Relaxed crystal structures

MgZn4S5 (Cmc21), relaxed in r2SCAN:
{"group": "Cmc2_1", "cell": {"a": 19.274, "b": 6.664, "c": 6.284}, "sites": [["Mg", "4a", 0, 0.3303, 0], ["Zn", "8b", 0.202, 0.3331, 0.0013], ["Zn", "8b", 0.3974, 0.3353, 0.0018], ["S", "4a", 0, 0.3201, 0.3877], ["S", "8b", 0.2, 0.3362, 0.3745], ["S", "8b", 0.3955, 0.3364, 0.3735]]}

CdZn4S5 (Cmc21), relaxed in r2SCAN:
{"group": "Cmc2_1", "cell": {"a": 19.44, "b": 6.707, "c": 6.33}, "sites": [["Cd", "4a", 0, 0.3269, 0], ["Zn", "8b", 0.2034, 0.3337, 0.0008], ["Zn", "8b", 0.3955, 0.3363, 0.0013], ["S", "4a", 0, 0.3077, 0.3996], ["S", "8b", 0.2001, 0.338, 0.3722], ["S", "8b", 0.3915, 0.3395, 0.3697]]}
